Relaxed structures from a DFT study of a Ga vacancy near the interface of Al2O3 on GaN(0001)

They can include metastable forms and reference structures, such as a clean host or a free molecule. Learned potentials proposed many of the starting structures, and made any amorphous part.

A periodic cell (Al52Ga74H4N75O79, charge -2, net moment 1 μB), relaxed in r2SCAN:
284
Lattice="11.4785 0 0 -0.4415 11.47 0 -0.3313 -0.3754 23.6772" pbc="T T T"
N 0.794 10.104 0.046
N 8.743 2.458 0.118
N 2.506 3.984 0.09
N 10.968 4.79 0.141
N 4.601 6.229 0.15
N 6.991 8.667 0.124
N 0.332 1.695 0.207
N 3.9 9.374 0.208
N 6.524 0.199 0.259
N 1.655 7.087 0.287
N 10.043 7.85 0.299
N 9.172 10.908 0.299
Ga 5.157 1.498 0.681
Ga 2.152 2.199 0.712
Ga 7.326 3.734 0.688
Ga 10.472 3.017 0.781
Ga 4.315 4.52 0.764
Ga 1.246 5.259 0.81
Ga 9.593 6.042 0.822
Ga 3.521 7.555 0.829
Ga 0.332 8.373 0.847
Ga 5.698 9.786 0.833
Ga 2.554 10.626 0.755
Ga 10.962 11.346 0.809
Ga 8.294 0.724 0.855
Ga 8.624 9.066 0.891
N 5.181 1.46 2.678
N 2.107 2.208 2.688
N 10.5 2.982 2.735
N 7.394 3.739 2.674
N 4.299 4.491 2.735
N 2.537 10.634 2.724
N 8.287 0.704 2.79
N 1.227 5.271 2.758
N 9.614 6.024 2.76
N 3.426 7.577 2.779
N 0.346 8.343 2.787
N 8.726 9.108 2.824
N 5.643 9.873 2.783
N 10.955 11.387 2.757
N 6.532 6.803 2.931
Ga 3.432 0.946 3.346
Ga 5.636 3.237 3.336
Ga 7.809 5.54 3.344
Ga 4.797 6.296 3.323
Ga 6.502 0.189 3.364
Ga 0.351 1.706 3.365
Ga 8.719 2.498 3.369
Ga 2.553 3.987 3.365
Ga 10.939 4.763 3.388
Ga 1.678 7.057 3.394
Ga 10.043 7.818 3.394
Ga 6.945 8.549 3.389
Ga 3.876 9.359 3.372
Ga 0.795 10.121 3.408
Ga 9.174 10.887 3.397
N 6.514 0.195 5.327
N 3.421 0.943 5.315
N 0.345 1.698 5.33
N 8.739 2.471 5.335
N 5.644 3.232 5.308
N 2.534 3.983 5.335
N 7.87 5.5 5.343
N 4.729 6.289 5.34
N 3.863 9.364 5.339
N 10.945 4.752 5.351
N 1.654 7.048 5.355
N 10.058 7.811 5.355
N 6.971 8.622 5.382
N 0.782 10.112 5.36
N 9.187 10.89 5.357
Ga 5.186 1.457 5.948
Ga 4.312 4.511 5.926
Ga 6.527 6.801 5.883
Ga 11.388 -0.079 5.993
Ga 8.286 0.684 5.958
Ga 2.102 2.206 5.976
Ga 10.505 2.969 5.977
Ga 7.409 3.743 5.958
Ga 1.225 5.266 5.986
Ga 9.608 6.025 5.97
Ga 3.43 7.568 5.95
Ga 0.338 8.324 5.986
Ga 8.739 9.099 5.976
Ga 5.635 9.878 5.959
Ga 2.546 10.632 5.974
N 8.291 0.671 7.922
N 5.172 1.453 7.904
N 2.093 2.201 7.945
N 10.516 2.953 7.948
N 7.412 3.735 7.918
N 4.31 4.508 7.883
N 9.611 6.023 7.931
N 6.54 6.815 7.879
N 3.42 7.579 7.914
N 0.345 8.315 7.949
N 8.769 9.094 7.939
N 5.626 9.889 7.919
N 2.529 10.633 7.932
N -0.076 -0.093 7.957
N 1.215 5.261 7.969
Ga 8.735 2.452 8.543
Ga 5.631 3.235 8.506
Ga 2.571 3.981 8.541
Ga 7.836 5.535 8.541
Ga 4.773 6.304 8.471
Ga 6.973 8.612 8.497
Ga 3.861 9.366 8.538
Ga 6.509 0.204 8.555
Ga 3.421 0.933 8.582
Ga 0.346 1.671 8.627
Ga 10.903 4.75 8.579
Ga 1.676 7.058 8.574
Ga 10.065 7.79 8.586
Ga 0.788 10.085 8.61
Ga 9.191 10.88 8.577
N 5.628 3.254 10.438
N 4.78 6.321 10.407
N 6.986 8.668 10.443
N 6.485 0.252 10.508
N 3.398 0.925 10.543
N 8.739 2.452 10.486
N 2.599 3.975 10.508
N 7.813 5.535 10.518
N 10.07 7.753 10.546
N 3.851 9.378 10.485
N 9.215 10.887 10.53
N 0.344 1.634 10.63
N 10.874 4.742 10.561
N 1.696 7.029 10.566
N 0.801 10.019 10.579
Ga 7.39 3.723 11.045
Ga 1.223 5.216 11.002
Ga 10.474 2.927 11.142
Ga 4.375 4.561 11.065
Ga 6.51 6.873 11.06
Ga 3.49 7.587 11.08
Ga 8.769 9.108 11.086
Ga 5.631 9.924 11.059
Ga 8.278 0.669 11.178
Ga 5.144 1.521 11.17
Ga 2.122 2.213 11.199
Ga 2.537 10.612 11.206
Ga 9.532 6.019 11.272
Ga 0.339 8.237 11.254
Ga -0.513 11.268 11.294
H 8.308 0.609 12.711
O 1.103 5.025 12.835
O 6.583 7.386 12.829
O 4.787 1.932 12.949
O 7.31 3.371 12.871
O 4.762 4.776 12.918
O 3.883 7.514 12.885
O 9.071 8.959 12.918
O 5.335 10.002 12.879
O 1.838 2.451 13.039
O 10.393 2.998 13.082
O 9.034 6.128 13.136
O -0.249 10.694 13.087
O 2.555 10.833 13.092
O 0.226 7.849 13.166
Al 5.6 3.306 13.747
Al 8.14 7.669 13.66
Al 0.51 3.586 13.79
Al 5.298 8.387 13.807
Al 8.72 2.901 13.881
Al 4.028 6.075 13.912
Al 0.837 6.372 13.939
Al 4.163 10.898 13.946
Al 10.567 9.193 14.07
Al 1.128 11.137 14.299
Al 2.848 2.394 14.519
O 8.645 1.326 14.738
O -0.286 5.221 14.823
O 2.43 6.2 14.752
O 6.967 8.622 14.849
Al 9.342 5.735 14.92
O 5.53 0.473 15.019
O 4.126 3.579 15
O 4.254 9.422 14.977
O 0.405 0.791 15.137
O 5.086 6.86 15.053
O 9.655 7.628 15.096
O 3.042 0.741 15.215
O 6.655 2.971 15.223
O 8.972 4.016 15.174
O 0.71 9.632 15.232
O 9.439 10.243 15.207
Al 10.137 0.499 15.351
O 1.366 3.14 15.35
Al 7.023 1.17 15.597
O 7.523 5.939 15.646
Al 7.962 9.637 15.944
Al 6.5 7.318 16.129
Al 7.46 4.216 16.291
Al 4.498 0.843 16.516
Al 2.422 6.495 16.504
Al 0.622 1.958 16.619
Al -0.154 5.059 16.633
O 7.259 11.093 16.554
Al 4.343 3.957 16.732
Al 4.072 9.161 16.672
O 10.316 1.43 16.822
O 2.583 8.222 16.827
O 9.731 5.825 16.93
O 0.743 6.501 16.88
Al 0.979 9.111 16.893
Al 9.629 7.612 17.028
O 7.973 8.261 17.069
O 6.158 1.435 17.213
O 3.821 2.364 17.302
O 5.329 8.057 17.343
O 5.928 4.512 17.365
O 3.223 5.208 17.385
O 10.768 8.915 17.429
O -0.018 3.535 17.485
O 3.976 10.756 17.459
O 8.523 3.815 17.756
Al 9.585 2.459 18.021
Al 7.162 0.363 18.088
O 1.483 1.337 18.059
O 1.553 9.853 18.474
Al 9.079 5.359 18.675
O 8.506 1.2 18.757
Al 3.37 2.34 19.021
O 9.703 7.218 18.974
Al 5.076 7.681 19.076
Al 10.272 9.311 19.121
Al 1.535 -0.017 19.199
Al 5.896 4.657 19.209
O 5.912 10.786 19.244
O 2.148 3.665 19.302
O 8.675 10.125 19.29
O -0.627 11.017 19.332
Al 0.328 3.476 19.383
O 10.739 4.974 19.387
Al 2.939 5.32 19.386
O 4.652 6.009 19.354
O 1.681 6.644 19.45
O 3.741 8.818 19.393
Al 4.097 10.651 19.375
O 10.591 2.192 19.492
O 3.397 0.607 19.584
Al 9.865 0.502 19.686
O 4.845 3.27 19.672
O 7.558 5.209 19.672
Al 1.946 8.448 19.66
Al -0.192 6.668 19.814
O 6.518 8.075 19.91
Al 7.126 9.661 19.852
O 0.114 8.494 20.069
O 1.585 -0.27 21.137
O 6.746 2.109 21.346
O 0.56 3.662 21.293
O 3.091 5.115 21.257
O 3.968 10.619 21.321
O 9.329 0.628 21.412
O 3.407 2.291 21.527
O 9.012 3.833 21.518
O 5.825 4.797 21.502
O 10.761 6.31 21.541
O 2.04 8.666 21.471
Al 5.26 2.97 21.588
Al 7.631 5.137 21.588
O 7.262 9.773 21.593
Al 3.166 0.461 21.697
O 8.022 6.922 21.713
O 4.824 7.651 21.71
O 10.029 9.268 21.731
Al 0.477 9.605 21.783
Al 8.36 2.136 21.909
Al 2.256 3.665 21.896
Al 10.623 4.518 21.948
Al 6.63 8.076 21.983
Al 3.672 8.997 22.043
Al 4.492 5.907 22.069
Al 9.615 7.529 22.156
Al 8.756 10.477 22.167
H 6.237 -0.232 22.917
H -0.021 1.295 22.864
H 1.355 6.736 22.945
N 5.248 2.88 23.649
N 7.749 4.932 23.559
N 3.088 0.519 23.659

A periodic cell (Al52Ga74H4N75O79, charge +1), relaxed in r2SCAN:
284
Lattice="11.4785 0 0 -0.4415 11.47 0 -0.3313 -0.3754 23.6772" pbc="T T T"
N 0.802 10.093 0.039
N 8.721 2.497 0.117
N 2.493 3.981 0.084
N 10.917 4.81 0.136
N 6.543 0.19 0.239
N 0.306 1.697 0.198
N 4.6 6.207 0.17
N 4.004 9.357 0.219
N 1.641 7.093 0.281
N 9.938 7.885 0.325
N 9.144 10.9 0.28
N 7.658 5.614 0.412
N 6.955 6.508 0.593
Ga 5.129 1.452 0.697
Ga 2.138 2.18 0.717
Ga 10.468 3.016 0.808
Ga 7.253 3.528 0.81
Ga 4.285 4.476 0.792
Ga 1.253 5.254 0.816
Ga 2.587 10.604 0.761
Ga 10.954 11.335 0.807
Ga 8.303 0.725 0.865
Ga 3.511 7.567 0.852
Ga 0.314 8.401 0.858
Ga 8.452 9.128 0.925
Ga 5.836 9.774 0.862
Ga 9.808 6.114 0.97
N 5.181 1.447 2.676
N 2.104 2.2 2.681
N 10.496 2.981 2.741
N 7.389 3.725 2.718
N 4.297 4.484 2.741
N 2.539 10.62 2.713
N 10.948 11.378 2.743
N 8.287 0.706 2.784
N 1.218 5.266 2.751
N 9.62 6.021 2.827
N 3.424 7.57 2.78
N 0.333 8.336 2.781
N 8.709 9.106 2.842
N 5.653 9.863 2.796
N 6.535 6.804 2.872
Ga 6.505 0.186 3.389
Ga 3.425 0.933 3.358
Ga 0.353 1.693 3.377
Ga 8.733 2.48 3.417
Ga 5.609 3.217 3.382
Ga 2.543 3.977 3.382
Ga 10.957 4.739 3.446
Ga 7.805 5.53 3.409
Ga 4.783 6.289 3.353
Ga 1.67 7.052 3.41
Ga 10.042 7.847 3.444
Ga 3.876 9.357 3.385
Ga 0.794 10.119 3.415
Ga 9.175 10.889 3.42
Ga 6.943 8.556 3.457
N 6.517 0.19 5.332
N 3.421 0.937 5.311
N 0.344 1.693 5.328
N 5.641 3.225 5.322
N 2.533 3.982 5.333
N 4.743 6.287 5.332
N 3.864 9.36 5.336
N 8.741 2.47 5.352
N 10.945 4.747 5.375
N 7.858 5.504 5.353
N 1.654 7.044 5.353
N 10.057 7.813 5.375
N 6.967 8.603 5.402
N 0.781 10.108 5.353
N 9.185 10.888 5.361
Ga 4.308 4.507 5.944
Ga 11.39 -0.083 6.009
Ga 8.286 0.679 5.984
Ga 5.182 1.446 5.968
Ga 2.101 2.2 5.987
Ga 10.511 2.959 6.008
Ga 7.405 3.735 5.983
Ga 1.229 5.264 6.011
Ga 9.61 6.025 5.997
Ga 6.521 6.795 5.952
Ga 3.43 7.567 5.961
Ga 0.345 8.325 6.007
Ga 8.74 9.102 6.007
Ga 5.629 9.875 5.98
Ga 2.543 10.628 5.986
N 8.294 0.67 7.929
N 5.172 1.449 7.908
N 2.094 2.199 7.943
N 7.413 3.735 7.924
N 4.31 4.508 7.885
N 9.609 6.022 7.939
N 6.539 6.812 7.904
N 3.423 7.576 7.91
N 8.768 9.096 7.949
N 5.628 9.886 7.923
N 2.529 10.63 7.931
N -0.075 -0.094 7.96
N 10.52 2.95 7.96
N 1.218 5.26 7.975
N 0.347 8.316 7.954
Ga 5.63 3.232 8.515
Ga 4.767 6.302 8.489
Ga 6.976 8.615 8.517
Ga 3.86 9.366 8.545
Ga 6.513 0.204 8.563
Ga 3.42 0.931 8.589
Ga 0.351 1.667 8.642
Ga 8.737 2.45 8.556
Ga 2.571 3.975 8.551
Ga 10.905 4.749 8.592
Ga 7.839 5.53 8.564
Ga 1.678 7.059 8.583
Ga 10.067 7.792 8.598
Ga 0.789 10.086 8.623
Ga 9.195 10.884 8.595
N 5.63 3.252 10.44
N 4.779 6.322 10.414
N 6.991 8.666 10.45
N 6.496 0.251 10.505
N 3.399 0.927 10.542
N 8.743 2.454 10.49
N 2.6 3.972 10.511
N 7.814 5.535 10.525
N 10.072 7.758 10.549
N 3.853 9.38 10.484
N 9.219 10.895 10.54
N 0.349 1.636 10.636
N 10.878 4.745 10.564
N 1.696 7.032 10.565
N 0.8 10.024 10.586
Ga 7.393 3.722 11.045
Ga 1.228 5.218 10.998
Ga 5.636 9.925 11.049
Ga 10.478 2.929 11.14
Ga 4.376 4.559 11.062
Ga 6.509 6.871 11.063
Ga 3.488 7.591 11.078
Ga 8.774 9.116 11.088
Ga 8.281 0.674 11.188
Ga 5.152 1.512 11.157
Ga 2.125 2.212 11.206
Ga 2.538 10.615 11.206
Ga 9.536 6.024 11.265
Ga 0.342 8.242 11.251
Ga -0.51 11.274 11.308
H 8.312 0.633 12.724
O 1.125 5.032 12.832
O 6.574 7.392 12.83
O 4.822 1.875 12.947
O 7.32 3.367 12.867
O 4.774 4.765 12.911
O 3.877 7.513 12.881
O 9.075 8.98 12.922
O 5.347 10.013 12.865
O 1.828 2.453 13.052
O 10.402 3.003 13.079
O 9.032 6.152 13.126
O -0.248 10.714 13.109
O 2.556 10.854 13.089
O 0.236 7.867 13.164
Al 8.134 7.688 13.637
Al 5.605 3.284 13.715
Al 0.51 3.601 13.779
Al 5.284 8.4 13.782
Al 8.734 2.894 13.867
Al 4.038 6.07 13.896
Al 0.861 6.391 13.917
Al 4.18 10.935 13.903
Al 10.571 9.202 14.063
Al 1.141 11.137 14.303
Al 2.815 2.392 14.532
O 8.671 1.339 14.772
O -0.277 5.248 14.805
O 2.441 6.202 14.757
O 6.971 8.636 14.841
Al 9.359 5.75 14.882
O 4.234 9.44 14.936
O 5.543 0.459 15.028
O 4.104 3.568 14.962
O 5.086 6.86 15.047
O 9.677 7.639 15.092
O 3.042 0.75 15.23
O 0.433 0.793 15.183
O 6.655 2.966 15.198
O 8.985 4.03 15.152
O 0.732 9.636 15.248
O 9.452 10.247 15.23
Al 10.161 0.501 15.371
O 1.34 3.167 15.378
Al 7.029 1.179 15.587
O 7.55 5.956 15.649
Al 7.957 9.658 15.935
Al 6.51 7.329 16.085
Al 7.469 4.22 16.227
Al 4.499 0.844 16.49
Al 2.434 6.496 16.501
Al 0.626 1.967 16.644
Al -0.122 5.045 16.594
Al 4.066 9.185 16.617
O 7.25 11.103 16.572
Al 4.301 3.952 16.668
O 10.345 1.406 16.872
O 9.768 5.844 16.93
O 0.771 6.468 16.924
O 2.602 8.22 16.859
Al 1.002 9.121 16.901
Al 9.644 7.639 16.977
O 7.988 8.287 17.074
O 6.139 1.464 17.208
O 3.798 2.37 17.268
O 5.894 4.515 17.258
O 5.335 8.091 17.294
O 3.227 5.204 17.408
O -0.046 3.55 17.525
O 10.8 8.902 17.453
O 3.974 10.758 17.462
O 8.512 3.818 17.727
Al 9.572 2.461 18.019
Al 7.136 0.396 18.077
O 1.519 1.404 18.145
O 1.574 9.857 18.505
Al 9.099 5.378 18.58
O 8.488 1.203 18.765
Al 3.236 2.309 18.934
Al 5.825 4.632 19.026
O 9.694 7.229 19.007
Al 5.048 7.674 18.967
Al 10.288 9.31 19.125
Al 1.536 -0.023 19.234
O 5.907 10.804 19.254
O -0.629 11.033 19.333
Al 0.286 3.487 19.403
O 2.106 3.682 19.353
Al 2.929 5.311 19.381
O 4.662 6.018 19.367
O 3.769 8.801 19.442
O 8.695 10.129 19.361
Al 4.083 10.655 19.358
O 10.542 2.212 19.537
O 10.667 4.966 19.474
O 7.481 5.253 19.504
O 1.67 6.636 19.491
O 3.398 0.611 19.612
O 4.79 3.311 19.649
Al 9.851 0.508 19.688
Al 1.959 8.439 19.679
Al -0.207 6.677 19.829
O 6.524 8.066 19.804
Al 7.12 9.691 19.803
O 0.125 8.511 20.112
O 1.591 -0.289 21.151
O 6.713 2.115 21.308
O 0.518 3.669 21.331
O 3.106 5.108 21.276
Al 7.591 5.105 21.253
O 3.993 10.621 21.327
O 9.255 0.611 21.417
Al 5.218 2.96 21.527
O 2.08 8.647 21.498
O 3.411 2.295 21.56
O 8.888 3.921 21.607
O 5.879 4.79 21.601
O 10.734 6.34 21.575
Al 6.626 7.96 21.6
O 7.244 9.625 21.611
Al 3.175 0.458 21.686
O 9.996 9.237 21.748
O 7.958 6.804 21.785
O 4.909 7.625 21.792
Al 0.495 9.58 21.781
Al 8.305 2.128 21.907
Al 2.234 3.654 21.88
Al 10.582 4.554 21.926
Al 3.709 9.01 22.049
Al 4.494 5.87 22.074
Al 8.736 10.448 22.149
Al 9.586 7.529 22.181
H 6.227 -0.224 22.895
H -0.042 1.304 22.854
H 1.343 6.748 22.938
N 3.081 0.5 23.654
N 5.236 2.86 23.658

A periodic cell (Al52Ga74H4N75O79, charge +1), relaxed in r2SCAN:
284
Lattice="11.4785 0 0 -0.4415 11.47 0 -0.3313 -0.3754 23.6772" pbc="T T T"
N 8.742 2.458 0.113
N 2.513 3.997 0.075
N 10.936 4.772 0.118
N 0.774 10.079 0.051
N 6.54 0.153 0.246
N 0.333 1.674 0.19
N 4.577 6.255 0.187
N 3.897 9.38 0.204
N 1.618 7.081 0.254
N 9.961 7.763 0.339
N 9.127 10.861 0.316
N 6.884 8.331 0.459
Ga 5.186 1.538 0.67
Ga 2.157 2.203 0.7
Ga 7.467 3.913 0.682
Ga 4.32 4.494 0.749
Ga 2.53 10.65 0.75
Ga 10.48 3.003 0.766
Ga 1.21 5.251 0.785
Ga 9.408 5.869 0.813
Ga 3.436 7.583 0.809
Ga 0.288 8.342 0.848
Ga 10.96 11.34 0.807
Ga 8.291 0.749 0.865
Ga 5.6 9.867 0.919
Ga 8.737 9.082 0.984
N 6.702 7.102 1.088
N 6.579 7.063 2.469
N 5.179 1.504 2.659
N 2.112 2.243 2.671
N 10.501 3.006 2.718
N 7.383 3.795 2.69
N 4.313 4.536 2.714
N 1.221 5.3 2.733
N 2.526 10.667 2.712
N 10.953 11.418 2.744
N 8.281 0.746 2.788
N 9.606 6.059 2.773
N 3.422 7.628 2.753
N 0.339 8.367 2.777
N 5.611 9.959 2.82
N 8.746 9.159 2.871
Ga 3.428 0.981 3.344
Ga 5.635 3.265 3.335
Ga 7.853 5.542 3.332
Ga 4.715 6.323 3.288
Ga 6.497 0.282 3.399
Ga 0.358 1.74 3.364
Ga 8.729 2.539 3.376
Ga 2.541 4.016 3.356
Ga 10.941 4.782 3.386
Ga 1.657 7.076 3.395
Ga 10.063 7.831 3.424
Ga 6.96 8.745 3.443
Ga 3.838 9.412 3.402
Ga 0.786 10.15 3.41
Ga 9.192 10.964 3.43
N 4.783 6.345 5.241
N 6.518 0.235 5.336
N 3.424 0.974 5.302
N 0.348 1.732 5.318
N 8.737 2.52 5.327
N 5.64 3.265 5.29
N 2.541 4.026 5.312
N 10.938 4.787 5.338
N 7.823 5.585 5.272
N 1.665 7.077 5.338
N 3.86 9.4 5.338
N 0.78 10.142 5.35
N 10.062 7.848 5.361
N 6.963 8.642 5.353
N 9.184 10.933 5.365
Ga 7.398 3.787 5.941
Ga 4.319 4.548 5.904
Ga 3.435 7.604 5.94
Ga -0.084 -0.043 6.007
Ga 8.287 0.733 5.981
Ga 5.179 1.494 5.962
Ga 2.106 2.241 5.974
Ga 10.51 3.001 5.983
Ga 1.221 5.296 5.989
Ga 9.605 6.062 5.961
Ga 6.524 6.851 5.954
Ga 0.35 8.358 5.999
Ga 8.753 9.14 5.991
Ga 5.623 9.925 5.976
Ga 2.536 10.672 5.986
N 4.316 4.55 7.848
N 8.294 0.704 7.924
N 5.173 1.484 7.901
N 2.098 2.229 7.93
N 10.52 2.981 7.938
N 7.412 3.778 7.887
N 9.601 6.049 7.907
N 6.539 6.849 7.887
N 3.431 7.599 7.886
N 0.35 8.341 7.945
N 8.765 9.124 7.931
N 5.632 9.915 7.912
N 2.531 10.657 7.928
N -0.073 -0.067 7.955
N 1.216 5.289 7.954
Ga 8.737 2.489 8.539
Ga 5.633 3.27 8.499
Ga 2.575 4.008 8.533
Ga 4.768 6.329 8.49
Ga 6.978 8.65 8.523
Ga 3.862 9.39 8.541
Ga 6.512 0.237 8.563
Ga 3.421 0.959 8.585
Ga 0.35 1.698 8.63
Ga 10.903 4.777 8.574
Ga 7.84 5.559 8.557
Ga 1.681 7.082 8.573
Ga 10.066 7.815 8.585
Ga 0.79 10.111 8.622
Ga 9.196 10.914 8.59
N 5.631 3.272 10.426
N 4.782 6.338 10.409
N 6.494 0.269 10.506
N 3.399 0.94 10.534
N 8.741 2.48 10.471
N 2.606 3.992 10.492
N 10.878 4.764 10.546
N 7.813 5.554 10.514
N 10.071 7.773 10.535
N 6.99 8.686 10.451
N 3.857 9.393 10.478
N 9.219 10.909 10.536
N 0.346 1.653 10.621
N 1.703 7.048 10.554
N 0.802 10.038 10.581
Ga 7.391 3.74 11.049
Ga 1.229 5.232 10.992
Ga 10.478 2.947 11.134
Ga 4.378 4.574 11.066
Ga 6.512 6.888 11.066
Ga 3.492 7.607 11.085
Ga 8.776 9.129 11.094
Ga 5.635 9.943 11.065
Ga 8.284 0.699 11.175
Ga 5.148 1.532 11.158
Ga 2.124 2.229 11.19
Ga 0.343 8.252 11.248
Ga 2.54 10.628 11.207
Ga 9.538 6.037 11.263
Ga -0.507 11.288 11.308
H 8.33 0.676 12.711
O 1.119 5.025 12.821
O 6.583 7.39 12.833
O 4.8 1.895 12.945
O 7.314 3.36 12.865
O 4.777 4.769 12.914
O 3.891 7.519 12.885
O 9.078 8.967 12.923
O 5.343 10.013 12.881
O 1.836 2.444 13.03
O 10.403 2.992 13.07
O 9.037 6.135 13.12
O -0.245 10.704 13.103
O 2.558 10.83 13.089
O 0.233 7.851 13.153
Al 5.605 3.279 13.732
Al 8.144 7.671 13.652
Al 0.519 3.586 13.776
Al 5.301 8.399 13.804
Al 8.73 2.867 13.864
Al 4.046 6.075 13.902
Al 0.857 6.376 13.92
Al 4.168 10.917 13.938
Al 10.577 9.189 14.067
Al 1.143 11.111 14.312
Al 2.839 2.363 14.505
O 2.445 6.191 14.747
O 8.669 1.31 14.77
O -0.269 5.219 14.805
Al 9.36 5.721 14.885
O 6.976 8.613 14.854
O 5.549 0.456 15.036
O 4.114 3.549 14.967
O 4.255 9.428 14.971
O 8.976 4.007 15.143
O 5.086 6.859 15.067
O 9.668 7.613 15.089
O 3.062 0.717 15.217
O 0.441 0.763 15.193
O 6.658 2.936 15.209
O 0.724 9.598 15.24
O 9.457 10.231 15.228
Al 10.167 0.486 15.374
O 1.365 3.131 15.351
Al 7.039 1.151 15.612
O 7.546 5.932 15.654
Al 7.973 9.625 15.942
Al 6.514 7.309 16.119
Al 7.467 4.195 16.233
Al 4.513 0.823 16.513
Al 2.443 6.493 16.492
Al 0.637 1.965 16.643
Al -0.105 5.051 16.603
O 7.254 11.06 16.579
Al 4.294 3.933 16.678
Al 4.093 9.156 16.659
O 10.341 1.43 16.85
O 9.768 5.806 16.923
O 0.759 6.519 16.866
O 2.618 8.209 16.862
Al 0.988 9.064 16.897
Al 9.643 7.6 16.987
O 7.994 8.256 17.081
O 6.16 1.413 17.24
O 3.81 2.345 17.287
O 5.89 4.492 17.266
O 3.205 5.184 17.398
O 5.357 8.061 17.359
O 10.773 8.888 17.45
O 0.036 3.556 17.511
O 3.998 10.737 17.488
O 8.512 3.777 17.727
Al 9.526 2.396 18.038
Al 7.13 0.301 18.104
O 1.504 1.376 18.144
O 1.559 9.827 18.497
Al 9.102 5.335 18.588
O 8.489 1.118 18.776
Al 3.288 2.299 18.974
Al 5.835 4.619 19.04
O 9.693 7.189 18.992
Al 5.082 7.659 19.061
Al 10.252 9.265 19.129
Al 1.516 -0.05 19.221
O 5.915 10.728 19.31
O -0.654 10.99 19.317
Al 0.302 3.446 19.381
O 2.133 3.656 19.365
O 10.685 4.934 19.445
Al 2.928 5.3 19.381
O 4.654 5.989 19.366
Al 4.085 10.626 19.384
O 10.535 2.179 19.52
O 7.494 5.217 19.518
O 1.658 6.616 19.47
O 3.755 8.778 19.468
O 8.666 10.054 19.503
O 3.396 0.588 19.621
Al 9.847 0.466 19.725
O 4.817 3.289 19.666
Al 1.938 8.419 19.671
Al -0.213 6.642 19.826
O 6.502 7.998 20
Al 7.086 9.608 19.975
O 0.098 8.482 20.105
O 1.573 -0.303 21.151
O 6.723 2.079 21.311
O 0.528 3.619 21.309
O 3.094 5.105 21.28
Al 7.605 5.081 21.281
O 3.977 10.608 21.344
O 9.272 0.571 21.449
O 2.034 8.626 21.494
O 3.428 2.286 21.559
Al 5.251 2.96 21.562
O 8.91 3.866 21.561
O 5.88 4.8 21.615
O 10.749 6.289 21.561
Al 3.167 0.455 21.679
O 7.975 6.745 21.847
O 4.826 7.615 21.82
O 10.004 9.184 21.802
Al 0.465 9.561 21.782
O 7.213 9.582 21.786
Al 8.315 2.101 21.92
Al 2.239 3.639 21.863
Al 10.593 4.498 21.925
Al 6.593 7.898 21.966
Al 3.66 8.992 22.025
Al 4.477 5.865 22.082
Al 9.599 7.457 22.197
Al 8.745 10.404 22.172
H -0.014 1.281 22.846
H 6.221 -0.265 22.902
H 1.309 6.74 22.912
N 3.108 0.53 23.657
N 5.331 2.931 23.657
